Relaxed structures from a DFT study of interstitial B at the 30° Shockley partial in Si (Fd-3m)

They can include metastable forms and reference structures, such as a clean host or a free molecule. Learned potentials proposed many of the starting structures, and made any amorphous part.

The defect in the dipole's cell (BSi576, charge +1), relaxed in r2SCAN:
577
Lattice="20.5541 -18.8822 0.9265 19.5229 18.8822 -0.7957 0 0 15.3992" pbc="T T T"
Si 11.991 9.032 -0.316
Si 27.573 9.807 -0.274
Si 16.497 5.888 -0.151
Si 25.384 6.669 -0.17
Si 25.363 9.017 -0.184
Si 14.229 9.818 -0.207
Si 14.253 12.188 -0.191
Si 16.548 3.532 -0.084
Si 23.225 3.527 -0.063
Si 23.174 5.88 -0.123
Si 18.722 6.667 -0.122
Si 18.706 9.023 -0.14
Si 20.929 9.806 -0.134
Si 20.939 12.162 -0.108
Si 23.158 12.949 -0.133
Si 16.498 12.955 -0.12
Si 23.194 15.305 -0.069
Si 21.018 2.739 -0.042
Si 16.556 15.314 -0.049
Si 18.798 16.107 -0.022
Si 12.378 -0.412 0.141
Si 18.923 -0.398 0.08
Si 14.55 0.388 0.069
Si 21.132 0.386 0.059
Si 12.422 -2.78 0.266
Si 25.758 -2.745 0.262
Si 28.089 -6.657 0.408
Si 10.289 -6.039 0.433
Si 10.284 -3.729 0.435
Si 8.051 -6.739 0.549
Si 30.323 -5.833 0.512
Si 30.335 -3.442 0.461
Si 5.877 -2.772 0.668
Si 32.6 -2.708 0.833
Si 5.953 -0.392 0.842
Si 3.791 0.411 0.931
Si 39.533 -0.406 1.053
Si 37.336 0.4 1.1
Si 4.063 2.765 1.16
Si 6.332 3.53 1.243
Si 32.805 -0.365 1.27
Si 6.376 5.895 1.319
Si 33.112 3.615 1.443
Si 33.133 5.951 1.483
Si 8.625 6.649 1.52
Si 28.695 6.719 1.611
Si 28.688 9.056 1.633
Si 10.874 9.841 1.582
Si 9.183 -0.625 1.717
Si 10.949 2.694 1.682
Si 30.907 2.877 1.689
Si 13.134 5.88 1.682
Si 26.5 5.902 1.749
Si 15.356 9.031 1.731
Si 24.252 9.8 1.75
Si 13.172 3.516 1.764
Si 26.537 3.551 1.812
Si 19.84 5.881 1.811
Si 15.365 6.669 1.757
Si 22.057 6.665 1.8
Si 22.036 9.017 1.787
Si 17.589 9.808 1.781
Si 24.253 12.149 1.774
Si 17.609 12.166 1.806
Si 19.838 12.952 1.825
Si 24.472 0.393 1.949
Si 17.677 2.744 1.865
Si 24.343 2.746 1.866
Si 19.893 3.526 1.87
Si 19.89 15.308 1.893
Si 22.115 16.106 1.879
Si 15.599 -0.4 2.041
Si 22.27 -0.401 1.985
Si 28.826 -0.376 1.993
Si 11.244 0.367 2.038
Si 17.805 0.392 2.002
Si 17.965 -16.117 2.098
Si 20.19 -15.32 2.079
Si 20.178 -3.535 2.116
Si 15.726 -2.754 2.129
Si 22.395 -2.753 2.122
Si 20.238 -12.962 2.15
Si 15.822 -12.155 2.206
Si 22.468 -12.178 2.168
Si 15.822 -9.806 2.23
Si 22.485 -9.819 2.198
Si 18.038 -9.025 2.193
Si 24.718 -9.04 2.246
Si 18.015 -6.672 2.181
Si 24.708 -6.678 2.225
Si 13.571 -5.906 2.243
Si 20.233 -5.889 2.171
Si 13.527 -3.552 2.193
Si 26.903 -3.528 2.227
Si 11.387 -9.064 2.349
Si 26.939 -5.89 2.305
Si 9.169 -2.886 2.326
Si 29.126 -2.705 2.316
Si 30.888 0.617 2.294
Si 29.2 -9.85 2.404
Si 11.375 -6.726 2.371
Si 31.451 -6.658 2.468
Si 6.942 -5.959 2.492
Si 6.96 -3.619 2.542
Si 33.7 -5.906 2.658
Si 33.75 -3.543 2.73
Si 7.251 0.364 2.697
Si 36.016 -2.776 2.813
Si 2.723 -0.407 2.845
Si 0.537 0.401 2.889
Si 36.289 -0.421 3.026
Si 34.127 0.389 3.106
Si 7.475 2.705 3.152
Si 34.201 2.767 3.31
Si 32.027 6.722 3.426
Si 9.745 3.432 3.538
Si 9.751 5.824 3.479
Si 29.787 6.033 3.546
Si 11.992 9.029 3.534
Si 29.787 3.725 3.571
Si 11.986 6.648 3.58
Si 14.232 9.808 3.647
Si 27.575 9.823 3.578
Si 14.317 2.737 3.731
Si 27.65 2.773 3.734
Si 16.492 5.887 3.701
Si 23.174 5.887 3.726
Si 18.719 6.666 3.729
Si 25.382 6.683 3.675
Si 18.705 9.024 3.711
Si 25.364 9.031 3.667
Si 20.929 9.808 3.716
Si 14.26 12.174 3.664
Si 20.944 12.165 3.742
Si 16.501 12.947 3.734
Si 23.167 12.95 3.716
Si 21.018 2.743 3.806
Si 16.542 3.528 3.77
Si 23.222 3.534 3.781
Si 16.56 15.304 3.805
Si 23.213 15.308 3.779
Si 18.797 16.103 3.833
Si 18.951 -0.396 3.922
Si 25.52 -0.4 3.922
Si 21.152 0.39 3.902
Si 27.689 0.407 3.879
Si 21.281 -16.115 3.993
Si 16.885 -15.311 4.046
Si 23.521 -15.321 4.02
Si 19.056 -2.749 4.03
Si 12.227 -0.428 4.047
Si 14.441 0.387 3.95
Si 16.919 -12.955 4.111
Si 23.576 -12.962 4.095
Si 19.138 -12.17 4.085
Si 19.145 -9.814 4.114
Si 21.369 -9.033 4.12
Si 21.349 -6.676 4.105
Si 16.903 -5.891 4.106
Si 23.575 -5.898 4.134
Si 16.848 -3.538 4.054
Si 23.523 -3.542 4.07
Si 12.416 -2.774 4.123
Si 25.742 -2.746 4.111
Si 25.818 -12.187 4.162
Si 12.509 -9.83 4.245
Si 25.843 -9.82 4.185
Si 14.714 -9.026 4.165
Si 14.693 -6.677 4.156
Si 28.083 -9.04 4.302
Si 28.091 -6.661 4.255
Si 10.244 -5.913 4.292
Si 10.225 -3.553 4.3
Si 30.345 -3.452 4.297
Si 8.043 -6.717 4.404
Si 30.33 -5.841 4.355
Si 5.918 -2.797 4.513
Si 32.633 -2.742 4.649
Si 6.124 -0.433 4.637
Si 3.913 0.39 4.745
Si 30.941 0.617 4.756
Si 39.528 -0.412 4.934
Si 32.999 -0.412 4.998
Si 37.353 0.398 4.98
Si 4.081 2.754 5.003
Si 6.344 3.518 5.078
Si 6.383 5.887 5.162
Si 33.138 3.617 5.258
Si 33.143 5.954 5.324
Si 30.937 2.875 5.401
Si 8.629 6.645 5.365
Si 10.874 9.84 5.432
Si 10.92 2.68 5.547
Si 13.125 5.87 5.536
Si 28.676 6.755 5.486
Si 28.68 9.083 5.499
Si 13.157 3.502 5.619
Si 26.521 3.56 5.64
Si 26.489 5.912 5.598
Si 15.359 6.663 5.612
Si 15.354 9.027 5.587
Si 22.035 9.018 5.639
Si 17.588 9.805 5.634
Si 24.25 9.799 5.604
Si 24.248 12.147 5.632
Si 28.99 -0.354 5.729
Si 17.682 2.747 5.714
Si 24.33 2.75 5.715
Si 19.898 3.529 5.722
Si 19.842 5.883 5.662
Si 22.058 6.665 5.651
Si 17.61 12.164 5.66
Si 19.84 12.952 5.677
Si 19.894 15.309 5.744
Si 22.122 16.107 5.725
Si 17.828 0.394 5.83
Si 24.425 0.397 5.828
Si 17.967 -16.116 5.948
Si 20.191 -15.315 5.933
Si 15.632 -0.399 5.85
Si 22.235 -0.403 5.859
Si 20.239 -12.958 6.002
Si 15.829 -12.151 6.049
Si 22.468 -12.172 6.021
Si 22.487 -9.813 6.049
Si 18.04 -9.024 6.045
Si 18.013 -6.671 6.035
Si 20.231 -5.89 6.024
Si 13.534 -3.554 6.042
Si 20.173 -3.537 5.969
Si 15.732 -2.753 5.972
Si 22.389 -2.754 5.975
Si 11.089 0.348 5.988
Si 15.824 -9.803 6.08
Si 24.721 -9.033 6.097
Si 24.714 -6.67 6.074
Si 13.576 -5.906 6.086
Si 26.949 -5.879 6.149
Si 26.916 -3.511 6.068
Si 29.152 -2.689 6.145
Si 11.387 -9.062 6.173
Si 11.379 -6.727 6.172
Si 29.201 -9.854 6.253
Si 31.449 -6.659 6.317
Si 9.143 -2.875 6.306
Si 6.936 -5.962 6.358
Si 6.942 -3.624 6.427
Si 33.7 -5.914 6.509
Si 33.754 -3.553 6.575
Si 36.015 -2.779 6.664
Si 2.767 -0.405 6.662
Si 0.571 0.398 6.728
Si 7.088 0.393 6.65
Si 36.256 -0.421 6.886
Si 34.084 0.399 6.937
Si 9.139 -0.622 6.96
Si 7.446 2.723 7.022
Si 34.187 2.764 7.145
Si 9.744 5.831 7.333
Si 32.029 6.726 7.264
Si 9.73 3.442 7.394
Si 29.798 3.638 7.35
Si 29.81 5.974 7.367
Si 11.982 6.651 7.432
Si 11.991 9.031 7.385
Si 27.568 9.818 7.445
Si 25.378 6.672 7.533
Si 25.361 9.021 7.521
Si 14.23 9.815 7.501
Si 14.255 12.185 7.524
Si 27.791 0.445 7.629
Si 14.329 2.737 7.577
Si 27.638 2.792 7.563
Si 16.548 3.533 7.619
Si 23.225 3.533 7.639
Si 16.497 5.889 7.552
Si 23.169 5.884 7.581
Si 18.723 6.668 7.58
Si 18.705 9.024 7.564
Si 20.929 9.807 7.568
Si 20.938 12.163 7.596
Si 23.158 12.949 7.57
Si 16.5 12.953 7.587
Si 23.193 15.305 7.635
Si 25.597 -0.396 7.732
Si 21.018 2.741 7.662
Si 16.558 15.312 7.661
Si 18.799 16.106 7.685
Si 21.286 -16.116 7.841
Si 12.378 -0.411 7.842
Si 18.916 -0.397 7.788
Si 14.55 0.389 7.77
Si 21.122 0.388 7.771
Si 16.878 -15.316 7.894
Si 23.528 -15.324 7.863
Si 23.579 -12.964 7.941
Si 19.136 -12.172 7.936
Si 16.841 -3.536 7.907
Si 23.529 -3.536 7.918
Si 19.05 -2.75 7.883
Si 16.915 -12.959 7.958
Si 25.822 -12.193 8.007
Si 19.146 -9.815 7.965
Si 25.845 -9.823 8.032
Si 14.709 -9.029 8.014
Si 21.371 -9.031 7.971
Si 14.683 -6.68 8.009
Si 21.354 -6.674 7.955
Si 16.894 -5.89 7.959
Si 23.581 -5.893 7.983
Si 12.422 -2.779 7.967
Si 25.755 -2.744 7.953
Si 12.495 -9.811 8.094
Si 28.091 -6.66 8.102
Si 10.288 -6.036 8.137
Si 10.283 -3.727 8.137
Si 30.339 -3.447 8.139
Si 28.084 -9.041 8.15
Si 30.328 -5.841 8.206
Si 8.049 -6.731 8.261
Si 5.877 -2.774 8.372
Si 32.627 -2.764 8.496
Si 5.95 -0.393 8.549
Si 3.785 0.409 8.641
Si 33.034 -0.444 8.848
Si 39.531 -0.407 8.782
Si 37.331 0.394 8.841
Si 30.931 0.565 8.808
Si 4.062 2.764 8.864
Si 6.331 3.53 8.944
Si 6.375 5.895 9.021
Si 33.137 3.585 9.113
Si 33.128 5.934 9.165
Si 8.624 6.649 9.22
Si 30.901 2.899 9.265
Si 28.7 6.705 9.324
Si 28.692 9.048 9.346
Si 10.874 9.843 9.283
Si 9.184 -0.624 9.416
Si 10.948 2.694 9.382
Si 13.134 5.881 9.383
Si 26.501 5.899 9.45
Si 15.355 9.033 9.438
Si 13.172 3.517 9.464
Si 26.547 3.547 9.507
Si 19.84 5.881 9.514
Si 15.364 6.67 9.461
Si 22.057 6.665 9.506
Si 22.036 9.017 9.49
Si 17.588 9.809 9.485
Si 24.252 9.799 9.455
Si 24.253 12.148 9.477
Si 17.606 12.169 9.513
Si 19.836 12.953 9.529
Si 28.854 -0.406 9.605
Si 17.678 2.744 9.567
Si 24.349 2.746 9.568
Si 19.895 3.527 9.574
Si 19.886 15.31 9.601
Si 22.111 16.106 9.584
Si 15.596 -0.4 9.744
Si 22.276 -0.402 9.691
Si 11.244 0.368 9.738
Si 17.802 0.391 9.708
Si 24.483 0.394 9.654
Si 17.959 -16.119 9.798
Si 20.187 -15.32 9.781
Si 20.178 -3.536 9.816
Si 15.725 -2.754 9.83
Si 22.398 -2.754 9.824
Si 20.237 -12.962 9.852
Si 15.82 -12.167 9.898
Si 22.468 -12.177 9.869
Si 15.818 -9.815 9.927
Si 22.487 -9.816 9.898
Si 18.036 -9.03 9.892
Si 24.721 -9.036 9.946
Si 18.014 -6.675 9.881
Si 24.712 -6.672 9.924
Si 13.57 -5.907 9.944
Si 20.233 -5.891 9.872
Si 13.527 -3.553 9.893
Si 26.906 -3.517 9.919
Si 11.388 -9.067 10.05
Si 26.948 -5.885 10
Si 9.169 -2.884 10.028
Si 29.154 -2.731 10.017
Si 29.199 -9.849 10.105
Si 11.375 -6.728 10.072
Si 31.448 -6.655 10.171
Si 6.942 -5.958 10.202
Si 6.96 -3.619 10.247
Si 33.692 -5.892 10.368
Si 7.254 0.365 10.397
Si 33.732 -3.519 10.457
Si 36.002 -2.77 10.518
Si 2.715 -0.407 10.559
Si 0.525 0.399 10.613
Si 36.207 -0.41 10.76
Si 34.009 0.391 10.857
Si 7.476 2.706 10.852
Si 30.57 0.828 11.02
Si 34.173 2.764 11.021
Si 32.039 6.699 11.12
Si 9.746 3.433 11.238
Si 9.751 5.826 11.179
Si 29.821 5.952 11.229
Si 11.991 9.032 11.235
Si 29.832 3.601 11.325
Si 11.986 6.65 11.28
Si 27.581 9.809 11.289
Si 14.316 2.736 11.43
Si 27.648 2.765 11.445
Si 16.492 5.885 11.402
Si 23.179 5.882 11.428
Si 18.718 6.666 11.43
Si 25.389 6.674 11.382
Si 18.705 9.023 11.412
Si 25.367 9.024 11.369
Si 14.227 9.818 11.35
Si 20.928 9.807 11.417
Si 14.249 12.19 11.375
Si 20.944 12.165 11.443
Si 16.492 12.957 11.438
Si 23.166 12.951 11.417
Si 21.025 2.74 11.507
Si 16.541 3.527 11.47
Si 23.232 3.529 11.487
Si 16.543 15.317 11.515
Si 23.214 15.308 11.479
Si 18.783 16.106 11.537
Si 18.956 -0.398 11.624
Si 25.581 -0.407 11.6
Si 21.161 0.388 11.607
Si 27.787 0.412 11.638
Si 21.274 -16.115 11.697
Si 16.87 -15.319 11.745
Si 23.516 -15.321 11.722
Si 19.056 -2.752 11.73
Si 12.225 -0.429 11.748
Si 14.438 0.386 11.651
Si 16.907 -12.963 11.812
Si 23.574 -12.961 11.796
Si 19.131 -12.174 11.785
Si 19.142 -9.817 11.815
Si 21.368 -9.033 11.82
Si 21.352 -6.676 11.805
Si 16.901 -5.895 11.806
Si 23.581 -5.896 11.835
Si 16.847 -3.542 11.754
Si 23.531 -3.539 11.77
Si 12.415 -2.775 11.824
Si 25.758 -2.75 11.815
Si 25.816 -12.186 11.862
Si 12.508 -9.846 11.941
Si 25.842 -9.818 11.885
Si 14.712 -9.037 11.864
Si 14.691 -6.686 11.856
Si 28.081 -9.039 12.002
Si 28.088 -6.658 11.957
Si 10.245 -5.916 11.993
Si 10.225 -3.555 12
Si 30.341 -3.455 12.022
Si 8.046 -6.726 12.109
Si 30.323 -5.844 12.058
Si 5.917 -2.793 12.213
Si 6.13 -0.431 12.336
Si 32.587 -2.668 12.362
Si 3.922 0.392 12.444
Si 39.478 -0.408 12.649
Si 32.7 -0.29 12.739
Si 37.281 0.399 12.714
Si 4.082 2.756 12.702
Si 6.345 3.52 12.777
B 30.855 0.642 12.923
Si 6.384 5.889 12.861
Si 33.099 3.579 12.981
Si 33.119 5.923 13.033
Si 8.629 6.648 13.065
Si 10.873 9.845 13.132
Si 10.921 2.68 13.246
Si 30.935 2.693 13.195
Si 13.124 5.87 13.235
Si 28.711 6.681 13.192
Si 28.697 9.031 13.192
Si 13.156 3.502 13.318
Si 26.502 5.893 13.299
Si 15.358 6.663 13.309
Si 15.353 9.027 13.284
Si 22.036 9.015 13.337
Si 17.587 9.806 13.332
Si 24.251 9.796 13.302
Si 24.25 12.145 13.329
Si 17.683 2.744 13.411
Si 24.345 2.741 13.419
Si 19.898 3.527 13.42
Si 26.54 3.542 13.373
Si 19.843 5.881 13.36
Si 22.059 6.663 13.351
Si 17.609 12.166 13.356
Si 19.839 12.952 13.374
Si 19.892 15.31 13.44
Si 22.12 16.108 13.421
Si 15.631 -0.402 13.548
Si 29.107 -0.275 13.514
Si 17.828 0.392 13.527
Si 24.477 0.389 13.529
Si 20.177 -15.317 13.633
Si 22.269 -0.404 13.55
Si 17.945 -16.116 13.656
Si 20.232 -12.959 13.703
Si 22.464 -12.171 13.72
Si 22.488 -9.81 13.748
Si 18.032 -9.032 13.744
Si 18.011 -6.677 13.734
Si 20.23 -5.893 13.723
Si 13.533 -3.559 13.741
Si 20.176 -3.538 13.667
Si 15.73 -2.756 13.671
Si 22.395 -2.756 13.675
Si 11.09 0.348 13.688
Si 15.81 -12.173 13.753
Si 15.815 -9.819 13.781
Si 24.724 -9.027 13.797
Si 24.722 -6.66 13.776
Si 13.575 -5.912 13.784
Si 26.939 -3.484 13.778
Si 11.39 -9.076 13.871
Si 11.379 -6.737 13.87
Si 26.959 -5.861 13.853
Si 29.178 -2.642 13.867
Si 29.2 -9.851 13.953
Si 31.443 -6.653 14.023
Si 9.143 -2.874 14.005
Si 6.936 -5.961 14.054
Si 6.944 -3.623 14.124
Si 33.683 -5.876 14.209
Si 33.716 -3.499 14.29
Si 7.094 0.395 14.347
Si 35.985 -2.761 14.371
Si 2.77 -0.405 14.351
Si 0.574 0.399 14.413
Si 36.113 -0.397 14.608
Si 9.142 -0.622 14.66
Si 33.896 0.437 14.709
Si 7.448 2.725 14.721
Si 34.164 2.787 14.882
Si 9.744 5.831 15.032
Si 32.026 6.716 14.977
Si 9.732 3.443 15.094
Si 29.843 3.547 15.125
Si 29.83 5.902 15.094
Si 11.982 6.651 15.13
Si 14.329 2.736 15.276
Si 27.654 2.763 15.298
Si 25.633 -0.398 15.449
Si 27.838 0.415 15.393
Si 21.284 -16.115 15.536
Si 16.865 -15.315 15.605
Si 23.526 -15.323 15.56
Si 23.579 -12.963 15.639
Si 19.129 -12.173 15.636
Si 16.841 -3.537 15.605
Si 23.532 -3.536 15.618
Si 19.05 -2.751 15.58
Si 16.907 -12.959 15.664
Si 25.822 -12.193 15.706
Si 19.144 -9.816 15.665
Si 25.844 -9.823 15.732
Si 14.706 -9.034 15.715
Si 21.369 -9.032 15.67
Si 14.682 -6.684 15.708
Si 21.354 -6.675 15.654
Si 16.893 -5.892 15.657
Si 23.581 -5.893 15.684
Si 12.493 -9.82 15.795
Si 28.082 -9.039 15.85
